Relaxed structures from a DFT study of the reaction Si-H* + Sn(NMe2)4 → Si-Sn(NMe2)3* + HNMe2 (ligand exchange on a hydrogen-ended surface) on Si(100)-(2×1), with one H on each dimer atom

They can include metastable forms and reference structures, such as a clean host or a free molecule. Learned potentials proposed many of the starting structures, and made any amorphous part.

A slab (C8H48N4Si56Sn), relaxed in r2SCAN+rVV10 with the first 32 atoms held:
117
Lattice="10.8715 0 0 0 10.8715 0 0 0 30" pbc="T T F"
H 0.806 0.806 6.005
H 6.239 0.804 6
H 1.912 1.912 6.005
H 7.35 1.914 6
H 3.524 3.524 6.005
H 8.957 3.522 6
H 4.63 4.63 6.005
H 10.068 4.632 6
H 0.804 6.239 6
H 6.242 6.242 6.005
H 7.348 7.348 6.005
H 1.914 7.35 6
H 3.522 8.957 6
H 8.959 8.959 6.005
H 4.632 10.068 6
H 10.066 10.066 6.005
Si 0 0 6.928
Si 5.436 0 6.928
Si 2.718 2.718 6.928
Si 8.154 2.718 6.928
Si 0 5.436 6.928
Si 5.436 5.436 6.928
Si 2.718 8.154 6.928
Si 8.154 8.154 6.928
Si 4.077 1.359 8.287
Si 9.513 1.359 8.287
Si 1.359 4.077 8.287
Si 6.795 4.077 8.287
Si 4.077 6.795 8.287
Si 9.513 6.795 8.287
Si 1.359 9.513 8.287
Si 6.795 9.513 8.287
Si 8.127 0.026 9.641
Si 5.461 2.693 9.642
Si 10.849 2.741 9.644
Si 8.177 5.412 9.645
Si 2.697 5.457 9.642
Si 0.021 8.132 9.642
Si 5.413 8.177 9.644
Si 2.741 10.848 9.645
Si 1.359 1.359 10.92
Si 4.08 4.073 10.915
Si 6.795 6.795 10.919
Si 9.508 9.517 10.913
Si 6.794 1.359 11.087
Si 9.511 4.074 11.086
Si 1.36 6.794 11.077
Si 4.08 9.514 11.086
Si 10.863 0.004 12.231
Si 2.724 2.715 12.233
Si 5.438 5.429 12.233
Si 8.15 8.162 12.231
Si 5.438 0.001 12.492
Si 8.152 2.716 12.492
Si 0.003 5.436 12.477
Si 2.718 8.151 12.477
Si 9.585 1.28 13.737
Si 4.002 1.434 13.735
Si 1.44 4.003 13.716
Si 6.72 4.152 13.735
Si 4.15 6.714 13.716
Si 9.441 6.876 13.709
Si 6.873 9.44 13.737
Si 1.278 9.585 13.709
Si 2.197 0.501 14.928
Si 0.518 2.212 14.93
Si 3.222 4.932 14.945
Si 7.653 5.956 14.928
Si 5.942 7.636 14.93
Si 10.37 8.655 14.939
Si 4.925 3.229 14.952
Si 8.668 10.357 14.959
H 2.513 0.114 16.331
H 0.198 2.586 16.336
H 2.84 5.313 16.338
H 8.04 5.64 16.331
H 5.567 7.956 16.336
H 10.759 8.267 16.328
H 5.299 2.854 16.351
H 8.301 10.723 16.362
H 5.023 0.4 16.508
H 7.755 3.131 16.507
H 8.893 1.978 17.221
H 6.176 10.133 17.221
C 8.41 2.943 17.376
H 9.19 3.717 17.36
H 4.437 9.835 17.36
C 5.211 10.616 17.377
H 6.299 4.465 18.05
H 3.689 1.855 18.053
H 8.37 8.796 18.099
H 10.227 10.658 18.094
N 5.185 0.448 18.638
N 7.704 2.969 18.636
H 3.105 0.428 18.922
C 3.934 1.147 18.862
C 7.005 4.219 18.86
H 7.724 5.049 18.921
C 9.722 0.139 19.009
C 8.015 9.304 19.011
N 8.307 10.719 18.97
H 9.898 1.213 19.094
H 6.941 9.128 19.093
Sn 6.903 1.251 19.358
H 3.968 1.703 19.8
H 6.447 4.186 19.797
H 8.502 8.811 19.867
H 10.217 10.521 19.861
N 6.398 1.756 21.261
H 4.987 0.208 21.428
H 7.943 3.17 21.427
C 5.681 0.774 22.053
C 7.38 2.475 22.052
H 6.349 0.055 22.555
H 8.1 1.809 22.554
H 5.098 1.275 22.836
H 6.877 3.057 22.836

A slab (C8H48N4Si56Sn), relaxed in r2SCAN+rVV10 with the first 32 atoms held:
117
Lattice="10.8715 0 0 0 10.8715 0 0 0 30" pbc="T T F"
H 0.806 0.806 6.005
H 6.239 0.804 6
H 1.912 1.912 6.005
H 7.35 1.914 6
H 3.524 3.524 6.005
H 8.957 3.522 6
H 4.63 4.63 6.005
H 10.068 4.632 6
H 0.804 6.239 6
H 6.242 6.242 6.005
H 7.348 7.348 6.005
H 1.914 7.35 6
H 3.522 8.957 6
H 8.959 8.959 6.005
H 4.632 10.068 6
H 10.066 10.066 6.005
Si 0 0 6.928
Si 5.436 0 6.928
Si 2.718 2.718 6.928
Si 8.154 2.718 6.928
Si 0 5.436 6.928
Si 5.436 5.436 6.928
Si 2.718 8.154 6.928
Si 8.154 8.154 6.928
Si 4.077 1.359 8.287
Si 9.513 1.359 8.287
Si 1.359 4.077 8.287
Si 6.795 4.077 8.287
Si 4.077 6.795 8.287
Si 9.513 6.795 8.287
Si 1.359 9.513 8.287
Si 6.795 9.513 8.287
Si 8.129 0.023 9.645
Si 5.46 2.693 9.643
Si 10.85 2.741 9.643
Si 8.177 5.411 9.642
Si 2.695 5.458 9.644
Si 0.022 8.133 9.643
Si 5.413 8.179 9.643
Si 2.741 10.849 9.644
Si 1.36 1.36 10.919
Si 4.078 4.074 10.915
Si 6.796 6.795 10.913
Si 9.511 9.514 10.92
Si 6.791 1.356 11.087
Si 9.511 4.073 11.083
Si 1.36 6.799 11.081
Si 4.079 9.517 11.084
Si 10.866 0.007 12.236
Si 2.726 2.712 12.235
Si 5.434 5.439 12.225
Si 8.154 8.149 12.232
Si 5.434 0 12.497
Si 8.151 2.713 12.486
Si 10.87 5.437 12.475
Si 2.72 8.16 12.481
Si 9.58 1.28 13.74
Si 3.999 1.435 13.75
Si 1.436 4.005 13.707
Si 6.716 4.156 13.714
Si 4.155 6.724 13.719
Si 9.44 6.865 13.724
Si 6.872 9.427 13.726
Si 1.283 9.596 13.719
Si 0.501 2.231 14.937
Si 4.923 3.249 14.941
Si 3.215 4.941 14.932
Si 7.65 5.933 14.94
Si 5.947 7.637 14.944
Si 10.376 8.654 14.936
Si 8.664 10.341 14.945
Si 2.189 0.516 14.953
H 0.151 2.65 16.325
H 5.305 2.926 16.345
H 2.834 5.316 16.327
H 8.026 5.532 16.33
H 5.581 8.011 16.339
H 10.772 8.282 16.327
H 5.028 10.598 16.346
H 8.279 10.66 16.349
H 2.524 0.134 16.357
H 6.356 0.763 16.883
H 8.487 2.135 17.02
C 5.498 0.187 17.233
H 10.353 0.331 17.242
H 4.759 0.893 17.649
H 7.523 7.829 17.814
H 4.197 8.846 17.913
C 8.471 2.099 18.124
H 9.257 7.544 18.071
N 5.906 10.036 18.164
C 10.17 0.387 18.33
H 7.471 2.395 18.449
H 9.176 2.866 18.479
N 8.824 0.8 18.646
C 8.271 7.566 18.565
H 0.036 1.093 18.74
C 4.771 9.322 18.721
H 10.381 10.27 18.747
H 8.058 6.543 18.906
H 4.074 9.974 19.271
H 5.109 8.53 19.394
Sn 7.496 10.351 19.407
N 8.218 8.492 19.673
H 10.228 8.218 20.327
C 9.192 8.215 20.706
H 7.933 2.007 21.017
H 9.014 7.223 21.144
N 7.112 0.102 21.304
H 6.193 2.035 21.393
H 9.118 8.953 21.507
C 7.147 1.52 21.598
H 6.11 9.205 21.822
H 5.071 10.648 21.871
C 6.091 10.272 22.058
H 7.374 1.677 22.661
H 6.283 10.377 23.134

A slab (C8H48N4Si56Sn), relaxed in r2SCAN+rVV10 with the first 32 atoms held:
117
Lattice="10.8715 0 0 0 10.8715 0 0 0 30" pbc="T T F"
H 0.806 0.806 6.005
H 6.239 0.804 6
H 1.912 1.912 6.005
H 7.35 1.914 6
H 3.524 3.524 6.005
H 8.957 3.522 6
H 4.63 4.63 6.005
H 10.068 4.632 6
H 0.804 6.239 6
H 6.242 6.242 6.005
H 7.348 7.348 6.005
H 1.914 7.35 6
H 3.522 8.957 6
H 8.959 8.959 6.005
H 4.632 10.068 6
H 10.066 10.066 6.005
Si 0 0 6.928
Si 5.436 0 6.928
Si 2.718 2.718 6.928
Si 8.154 2.718 6.928
Si 0 5.436 6.928
Si 5.436 5.436 6.928
Si 2.718 8.154 6.928
Si 8.154 8.154 6.928
Si 4.077 1.359 8.287
Si 9.513 1.359 8.287
Si 1.359 4.077 8.287
Si 6.795 4.077 8.287
Si 4.077 6.795 8.287
Si 9.513 6.795 8.287
Si 1.359 9.513 8.287
Si 6.795 9.513 8.287
Si 8.133 0.022 9.645
Si 5.461 2.694 9.643
Si 10.848 2.74 9.644
Si 8.177 5.411 9.642
Si 2.693 5.461 9.643
Si 0.022 8.133 9.644
Si 5.412 8.177 9.643
Si 2.74 10.849 9.643
Si 1.356 1.356 10.919
Si 4.077 4.077 10.911
Si 6.796 6.794 10.913
Si 9.514 9.514 10.923
Si 6.798 1.36 11.085
Si 9.51 4.074 11.085
Si 1.356 6.797 11.084
Si 4.077 9.516 11.083
Si -0.001 0.002 12.246
Si 2.719 2.718 12.225
Si 5.436 5.435 12.226
Si 8.153 8.15 12.231
Si 5.439 0.001 12.483
Si 8.155 2.715 12.494
Si 10.866 5.436 12.481
Si 2.715 8.16 12.482
Si 9.587 1.278 13.747
Si 4.004 1.44 13.718
Si 1.433 4 13.712
Si 6.715 4.156 13.725
Si 4.152 6.722 13.711
Si 9.434 6.87 13.727
Si 6.875 9.436 13.722
Si 1.284 9.588 13.737
Si 2.224 0.511 14.944
Si 0.518 2.216 14.947
Si 4.914 3.24 14.934
Si 3.215 4.939 14.928
Si 7.641 5.944 14.947
Si 5.936 7.65 14.935
Si 10.366 8.652 14.954
Si 8.661 10.348 14.956
H 2.635 0.142 16.332
H 0.159 2.627 16.337
H 5.262 2.885 16.339
H 2.835 5.313 16.323
H 8.019 5.547 16.337
H 5.527 8.038 16.317
H 10.737 8.259 16.345
H 8.267 10.686 16.354
H 5.963 0.261 16.609
H 7.691 2.113 17.055
H 0.479 10.648 17.375
H 9.942 0.812 17.623
C 5.827 0.22 17.706
H 4.969 0.865 17.945
H 8.402 7.697 18.004
H 5.562 10.064 17.966
C 10.635 0.138 18.129
C 7.429 1.984 18.121
H 6.723 7.132 18.093
H 6.632 2.71 18.343
N 7.008 0.638 18.42
H 8.303 2.265 18.713
C 7.617 7.367 18.69
H 0.684 8.572 18.705
N 9.928 9.893 18.714
H 0.344 0.729 18.858
H 7.952 6.425 19.153
C 10.821 8.985 19.41
Sn 8.095 10.233 19.545
N 7.357 8.375 19.691
H 10.26 8.149 19.834
H 5.312 7.927 20.05
H 0.516 9.467 20.224
C 6.269 8.048 20.583
H 7.006 1.84 20.96
H 6.468 7.104 21.109
H 6.145 8.83 21.333
N 8.02 0.074 21.449
H 8.63 2.12 21.629
C 7.736 1.475 21.684
H 9.146 9.341 22.199
H 9.958 0.041 22.366
C 8.98 10.404 22.392
H 7.308 1.605 22.686
H 8.595 10.496 23.415

A slab (C8H48N4Si56Sn), relaxed in r2SCAN+rVV10 with the first 32 atoms held:
117
Lattice="10.8715 0 0 0 10.8715 0 0 0 30" pbc="T T F"
H 0.806 0.806 6.006
H 6.239 0.804 6
H 1.912 1.912 6.006
H 7.35 1.914 6
H 3.524 3.524 6.006
H 8.957 3.522 6
H 4.63 4.63 6.006
H 10.068 4.632 6
H 0.804 6.239 6
H 6.242 6.242 6.006
H 7.348 7.348 6.006
H 1.914 7.35 6
H 3.522 8.957 6
H 8.959 8.959 6.006
H 4.632 10.068 6
H 10.066 10.066 6.006
Si 0 0 6.928
Si 5.436 0 6.928
Si 2.718 2.718 6.928
Si 8.154 2.718 6.928
Si 0 5.436 6.928
Si 5.436 5.436 6.928
Si 2.718 8.154 6.928
Si 8.154 8.154 6.928
Si 4.077 1.359 8.287
Si 9.513 1.359 8.287
Si 1.359 4.077 8.287
Si 6.795 4.077 8.287
Si 4.077 6.795 8.287
Si 9.513 6.795 8.287
Si 1.359 9.513 8.287
Si 6.795 9.513 8.287
Si 8.128 0.027 9.642
Si 5.461 2.693 9.643
Si 10.849 2.741 9.644
Si 8.177 5.412 9.645
Si 2.697 5.457 9.642
Si 0.022 8.133 9.643
Si 5.413 8.177 9.644
Si 2.742 10.849 9.645
Si 1.359 1.359 10.919
Si 4.08 4.073 10.915
Si 6.795 6.795 10.919
Si 9.508 9.517 10.914
Si 6.794 1.359 11.088
Si 9.511 4.074 11.086
Si 1.36 6.794 11.077
Si 4.08 9.515 11.086
Si 10.864 0.004 12.231
Si 2.724 2.715 12.233
Si 5.439 5.43 12.232
Si 8.15 8.161 12.231
Si 5.438 0.001 12.493
Si 8.153 2.716 12.492
Si 0.003 5.436 12.477
Si 2.718 8.152 12.477
Si 9.585 1.281 13.737
Si 4.001 1.434 13.736
Si 1.44 4.003 13.716
Si 6.72 4.152 13.735
Si 4.151 6.714 13.716
Si 9.441 6.875 13.709
Si 6.874 9.44 13.737
Si 1.278 9.585 13.709
Si 2.197 0.501 14.928
Si 0.518 2.212 14.93
Si 3.221 4.932 14.944
Si 7.653 5.956 14.928
Si 5.943 7.636 14.93
Si 10.371 8.654 14.938
Si 4.924 3.23 14.951
Si 8.67 10.356 14.958
H 2.512 0.114 16.332
H 0.199 2.586 16.337
H 2.841 5.313 16.338
H 8.04 5.639 16.331
H 5.568 7.955 16.337
H 10.761 8.264 16.326
H 5.297 2.857 16.35
H 8.305 10.72 16.361
H 5.029 0.418 16.511
H 7.738 3.118 16.517
H 8.891 1.972 17.219
H 6.179 10.141 17.214
C 8.404 2.934 17.379
H 9.18 3.712 17.353
H 4.439 9.848 17.35
C 5.215 10.625 17.374
H 3.704 1.868 18.07
H 6.289 4.445 18.076
H 8.394 8.773 18.121
H 10.243 10.615 18.118
N 5.191 0.446 18.642
N 7.713 2.96 18.648
H 3.109 0.432 18.914
C 3.942 1.147 18.869
C 7.012 4.209 18.875
H 7.727 5.042 18.915
C 9.725 0.123 19.015
C 8.014 9.294 19.015
N 8.309 10.708 18.954
H 9.907 1.198 19.074
H 6.938 9.118 19.07
Sn 6.912 1.24 19.368
H 3.973 1.69 19.816
H 6.471 4.181 19.822
H 8.478 8.814 19.891
H 10.203 10.524 19.887
N 6.41 1.734 21.274
H 4.997 0.186 21.432
H 7.955 3.148 21.448
C 5.693 0.745 22.06
C 7.392 2.448 22.068
H 6.361 0.021 22.554
H 8.114 1.778 22.564
H 5.113 1.243 22.849
H 6.891 3.025 22.858

A slab (C6H41N3Si56Sn), relaxed in r2SCAN+rVV10 with the first 32 atoms held:
107
Lattice="10.8715 0 0 0 10.8715 0 0 0 30" pbc="T T F"
H 0.806 0.806 6.005
H 6.239 0.804 6
H 1.912 1.912 6.005
H 7.35 1.914 6
H 3.524 3.524 6.005
H 8.957 3.522 6
H 4.63 4.63 6.005
H 10.068 4.632 6
H 0.804 6.239 6
H 6.242 6.242 6.005
H 7.348 7.348 6.005
H 1.914 7.35 6
H 3.522 8.957 6
H 8.959 8.959 6.005
H 4.632 10.068 6
H 10.066 10.066 6.005
Si 0 0 6.928
Si 5.436 0 6.928
Si 2.718 2.718 6.928
Si 8.154 2.718 6.928
Si 0 5.436 6.928
Si 5.436 5.436 6.928
Si 2.718 8.154 6.928
Si 8.154 8.154 6.928
Si 4.077 1.359 8.287
Si 9.513 1.359 8.287
Si 1.359 4.077 8.287
Si 6.795 4.077 8.287
Si 4.077 6.795 8.287
Si 9.513 6.795 8.287
Si 1.359 9.513 8.287
Si 6.795 9.513 8.287
Si 8.129 0.025 9.643
Si 5.46 2.694 9.644
Si 10.848 2.741 9.642
Si 8.177 5.412 9.643
Si 2.696 5.458 9.643
Si 0.022 8.132 9.644
Si 5.412 8.177 9.643
Si 2.742 10.848 9.643
Si 1.361 1.361 10.915
Si 4.078 4.075 10.917
Si 6.792 6.793 10.916
Si 9.51 9.515 10.917
Si 6.795 1.359 11.087
Si 9.512 4.075 11.084
Si 1.359 6.794 11.081
Si 4.078 9.513 11.084
Si 10.87 0.005 12.229
Si 2.72 2.717 12.234
Si 5.436 5.434 12.234
Si 8.148 8.155 12.23
Si 5.435 0.001 12.489
Si 8.152 2.719 12.489
Si 0.001 5.434 12.481
Si 2.719 8.152 12.481
Si 9.595 1.289 13.728
Si 3.999 1.435 13.731
Si 1.435 4 13.724
Si 6.718 4.154 13.731
Si 4.153 6.718 13.723
Si 9.433 6.87 13.713
Si 6.864 9.43 13.729
Si 1.284 9.592 13.712
Si 2.204 0.506 14.938
Si 0.515 2.212 14.949
Si 4.924 3.229 14.945
Si 3.221 4.932 14.943
Si 7.646 5.951 14.939
Si 5.94 7.639 14.949
Si 10.361 8.665 14.918
Si 8.654 10.371 14.941
H 8.354 2.725 16.22
H 5.429 10.659 16.23
H 2.55 0.127 16.338
H 5.298 2.855 16.341
H 2.844 5.307 16.338
H 8.024 5.605 16.339
H 10.748 8.281 16.306
H 0.169 2.566 16.355
H 5.584 7.985 16.354
C 8.412 2.96 17.29
C 5.203 10.612 17.302
H 9.149 3.768 17.403
H 4.391 9.882 17.429
Sn 8.231 10.802 17.46
H 4.803 0.724 17.598
H 7.434 3.37 17.591
N 8.807 1.802 18.053
N 6.365 10.213 18.059
H 0.53 9.416 18.244
H 9.665 7.65 18.256
H 0.07 0.194 18.715
H 8.007 8.088 18.717
N 9.349 9.701 18.753
C 9.061 8.291 18.918
C 10.755 10.007 18.913
C 8.84 2.078 19.477
C 6.095 10.182 19.484
H 9.618 2.822 19.7
H 5.355 9.401 19.711
H 5.691 0.264 19.862
H 7.885 2.48 19.854
H 0.205 9.796 19.942
H 9.072 1.171 20.037
H 9.273 7.978 19.95
H 7.005 9.954 20.041

A slab (C6H41N3Si56Sn), relaxed in r2SCAN+rVV10 with the first 32 atoms held:
107
Lattice="10.8715 0 0 0 10.8715 0 0 0 30" pbc="T T F"
H 0.806 0.806 6.005
H 6.239 0.804 6
H 1.912 1.912 6.005
H 7.35 1.914 6
H 3.524 3.524 6.005
H 8.957 3.522 6
H 4.63 4.63 6.005
H 10.068 4.632 6
H 0.804 6.239 6
H 6.242 6.242 6.005
H 7.348 7.348 6.005
H 1.914 7.35 6
H 3.522 8.957 6
H 8.959 8.959 6.005
H 4.632 10.068 6
H 10.066 10.066 6.005
Si 0 0 6.928
Si 5.436 0 6.928
Si 2.718 2.718 6.928
Si 8.154 2.718 6.928
Si 0 5.436 6.928
Si 5.436 5.436 6.928
Si 2.718 8.154 6.928
Si 8.154 8.154 6.928
Si 4.077 1.359 8.287
Si 9.513 1.359 8.287
Si 1.359 4.077 8.287
Si 6.795 4.077 8.287
Si 4.077 6.795 8.287
Si 9.513 6.795 8.287
Si 1.359 9.513 8.287
Si 6.795 9.513 8.287
Si 8.131 0.027 9.643
Si 5.461 2.694 9.643
Si 10.847 2.739 9.644
Si 8.177 5.41 9.645
Si 2.696 5.459 9.642
Si 0.023 8.132 9.642
Si 5.411 8.176 9.643
Si 2.741 10.849 9.645
Si 1.355 1.357 10.92
Si 4.078 4.076 10.914
Si 6.792 6.792 10.916
Si 9.515 9.518 10.915
Si 6.799 1.363 11.087
Si 9.509 4.069 11.088
Si 1.358 6.795 11.08
Si 4.079 9.514 11.085
Si 2.714 2.721 12.226
Si 5.44 5.426 12.234
Si 8.149 8.163 12.219
Si -0.001 10.869 12.244
Si 5.44 0.007 12.483
Si 8.152 2.716 12.505
Si 10.87 5.432 12.476
Si 2.716 8.154 12.481
Si 9.594 1.277 13.747
Si 4.001 1.444 13.713
Si 1.434 4.002 13.722
Si 4.15 6.715 13.71
Si 9.43 6.873 13.695
Si 6.876 9.444 13.722
Si 1.286 9.586 13.735
Si 6.713 4.153 13.75
Si 2.229 0.508 14.941
Si 0.522 2.209 14.95
Si 3.219 4.935 14.941
Si 7.649 5.966 14.933
Si 5.936 7.652 14.919
Si 10.363 8.637 14.934
Si 4.911 3.223 14.957
Si 8.663 10.352 14.973
H 8.148 2.652 16.164
H 2.631 0.141 16.332
H 0.154 2.586 16.347
H 5.247 2.806 16.349
H 2.836 5.322 16.332
H 8.058 5.653 16.333
H 5.54 8.021 16.305
H 10.724 8.218 16.319
H 0.198 10.595 17.063
C 7.927 2.871 17.215
H 7.24 3.728 17.23
Sn 8.07 10.737 17.479
H 8.865 3.205 17.692
H 4.668 9.304 17.762
N 7.315 1.735 17.862
H 5.125 0.132 17.995
C 0.148 10.592 18.156
H 6.383 7.539 18.283
N 6.658 9.643 18.432
C 5.257 9.993 18.387
H 0.459 0.721 18.501
H 0.903 9.875 18.511
N 9.7 10.214 18.605
H 7.974 8.072 18.863
C 6.906 8.296 18.889
C 6.999 2.032 19.249
H 6.249 2.833 19.297
H 4.819 9.964 19.396
H 6.587 1.152 19.746
H 7.876 2.372 19.825
H 6.561 8.17 19.927
C 9.58 10.263 20.049
H 8.557 10.04 20.356
H 9.856 0.374 20.468
H 10.241 9.516 20.511

A slab (C6H41N3Si56Sn), relaxed in r2SCAN+rVV10 with the first 32 atoms held:
107
Lattice="10.8715 0 0 0 10.8715 0 0 0 30" pbc="T T F"
H 0.806 0.806 6.005
H 6.239 0.804 6
H 1.912 1.912 6.005
H 7.35 1.914 6
H 3.524 3.524 6.005
H 8.957 3.522 6
H 4.63 4.63 6.005
H 10.068 4.632 6
H 0.804 6.239 6
H 6.242 6.242 6.005
H 7.348 7.348 6.005
H 1.914 7.35 6
H 3.522 8.957 6
H 8.959 8.959 6.005
H 4.632 10.068 6
H 10.066 10.066 6.005
Si 0 0 6.928
Si 5.436 0 6.928
Si 2.718 2.718 6.928
Si 8.154 2.718 6.928
Si 0 5.436 6.928
Si 5.436 5.436 6.928
Si 2.718 8.154 6.928
Si 8.154 8.154 6.928
Si 4.077 1.359 8.287
Si 9.513 1.359 8.287
Si 1.359 4.077 8.287
Si 6.795 4.077 8.287
Si 4.077 6.795 8.287
Si 9.513 6.795 8.287
Si 1.359 9.513 8.287
Si 6.795 9.513 8.287
Si 8.129 0.025 9.643
Si 5.46 2.693 9.644
Si 10.848 2.741 9.643
Si 8.177 5.412 9.643
Si 2.696 5.458 9.643
Si 0.022 8.132 9.644
Si 5.413 8.177 9.643
Si 2.742 10.848 9.643
Si 1.361 1.361 10.916
Si 4.079 4.075 10.917
Si 6.793 6.793 10.916
Si 9.51 9.515 10.917
Si 6.795 1.358 11.087
Si 9.513 4.075 11.084
Si 1.36 6.795 11.081
Si 4.079 9.513 11.085
Si 10.869 0.005 12.229
Si 2.721 2.717 12.233
Si 5.437 5.434 12.234
Si 8.15 8.155 12.23
Si 5.435 0.001 12.49
Si 8.152 2.719 12.489
Si 0.002 5.435 12.481
Si 2.719 8.152 12.481
Si 9.594 1.289 13.729
Si 4 1.435 13.732
Si 1.437 4.001 13.722
Si 6.719 4.154 13.731
Si 4.154 6.718 13.723
Si 9.434 6.87 13.715
Si 6.866 9.43 13.729
Si 1.283 9.593 13.713
Si 2.202 0.507 14.938
Si 0.515 2.214 14.947
Si 4.926 3.229 14.945
Si 3.223 4.931 14.942
Si 7.648 5.949 14.94
Si 5.942 7.639 14.95
Si 10.361 8.666 14.921
Si 8.654 10.372 14.944
H 8.403 2.72 16.249
H 5.431 10.674 16.203
H 2.542 0.129 16.34
H 5.299 2.858 16.342
H 2.848 5.306 16.338
H 8.027 5.6 16.34
H 10.747 8.284 16.311
H 0.171 2.573 16.352
H 5.585 7.987 16.354
C 8.425 2.941 17.322
C 5.191 10.624 17.271
H 4.375 9.897 17.387
H 9.144 3.759 17.471
Sn 8.22 10.791 17.463
H 4.789 0.737 17.564
H 7.431 3.331 17.6
N 6.342 10.221 18.042
N 8.82 1.778 18.082
H 9.582 7.599 18.234
H 0.493 9.331 18.314
H 7.927 8.066 18.674
H 0.046 0.115 18.778
N 9.301 9.65 18.752
C 8.982 8.245 18.895
C 10.705 9.931 18.962
C 8.79 2.036 19.511
C 6.055 10.188 19.464
H 5.293 9.425 19.678
H 5.672 0.277 19.845
H 9.529 2.807 19.769
H 7.808 2.397 19.859
H 9.171 7.915 19.926
H 0.113 9.707 20.001
H 6.954 9.933 20.029
H 9.037 1.132 20.069

A slab (C6H41N3Si56Sn), relaxed in r2SCAN+rVV10 with the first 32 atoms held:
107
Lattice="10.8715 0 0 0 10.8715 0 0 0 30" pbc="T T F"
H 0.806 0.806 6.006
H 6.239 0.804 6
H 1.912 1.912 6.006
H 7.35 1.914 6
H 3.524 3.524 6.006
H 8.957 3.522 6
H 4.63 4.63 6.006
H 10.068 4.632 6
H 0.804 6.239 6
H 6.242 6.242 6.006
H 7.348 7.348 6.006
H 1.914 7.35 6
H 3.522 8.957 6
H 8.959 8.959 6.006
H 4.632 10.068 6
H 10.066 10.066 6.006
Si 0 0 6.928
Si 5.436 0 6.928
Si 2.718 2.718 6.928
Si 8.154 2.718 6.928
Si 0 5.436 6.928
Si 5.436 5.436 6.928
Si 2.718 8.154 6.928
Si 8.154 8.154 6.928
Si 4.077 1.359 8.287
Si 9.513 1.359 8.287
Si 1.359 4.077 8.287
Si 6.795 4.077 8.287
Si 4.077 6.795 8.287
Si 9.513 6.795 8.287
Si 1.359 9.513 8.287
Si 6.795 9.513 8.287
Si 8.129 0.025 9.643
Si 5.46 2.694 9.644
Si 10.848 2.742 9.643
Si 8.177 5.412 9.644
Si 2.696 5.458 9.643
Si 0.022 8.132 9.644
Si 5.412 8.177 9.643
Si 2.742 10.849 9.644
Si 1.361 1.361 10.916
Si 4.079 4.075 10.917
Si 6.793 6.793 10.916
Si 9.51 9.516 10.917
Si 6.795 1.359 11.088
Si 9.512 4.075 11.085
Si 1.359 6.795 11.082
Si 4.079 9.513 11.085
Si 10.87 0.005 12.23
Si 2.72 2.718 12.234
Si 5.437 5.434 12.233
Si 8.149 8.156 12.229
Si 5.435 0.002 12.49
Si 8.153 2.719 12.49
Si 0.001 5.435 12.481
Si 2.719 8.153 12.481
Si 9.595 1.289 13.729
Si 3.999 1.436 13.731
Si 1.436 4.001 13.723
Si 6.718 4.155 13.732
Si 4.154 6.718 13.723
Si 9.433 6.871 13.713
Si 6.866 9.431 13.729
Si 1.284 9.593 13.713
Si 2.204 0.507 14.939
Si 0.515 2.213 14.949
Si 4.924 3.23 14.946
Si 3.222 4.932 14.943
Si 7.647 5.951 14.939
Si 5.94 7.639 14.949
Si 10.361 8.664 14.92
Si 8.654 10.372 14.945
H 8.377 2.718 16.235
H 5.433 10.652 16.239
H 2.551 0.128 16.339
H 5.297 2.856 16.342
H 2.845 5.31 16.338
H 8.026 5.604 16.339
H 10.746 8.279 16.308
H 0.167 2.571 16.353
H 5.583 7.987 16.353
C 8.414 2.944 17.307
C 5.21 10.611 17.311
H 9.132 3.766 17.441
H 4.389 9.892 17.445
Sn 8.236 10.789 17.467
H 4.821 0.729 17.605
H 7.423 3.332 17.598
N 8.824 1.786 18.067
N 6.368 10.202 18.068
H 9.651 7.613 18.258
H 0.54 9.371 18.258
H 0.084 0.154 18.715
H 7.998 8.071 18.716
N 9.355 9.67 18.743
C 9.054 8.265 18.917
C 10.761 9.969 18.916
C 8.83 2.055 19.493
C 6.101 10.191 19.495
H 9.579 2.823 19.73
H 5.337 9.437 19.73
H 5.728 0.288 19.867
H 7.859 2.422 19.863
H 9.263 7.955 19.951
H 0.199 9.761 19.95
H 9.085 1.152 20.05
H 7.005 9.939 20.051
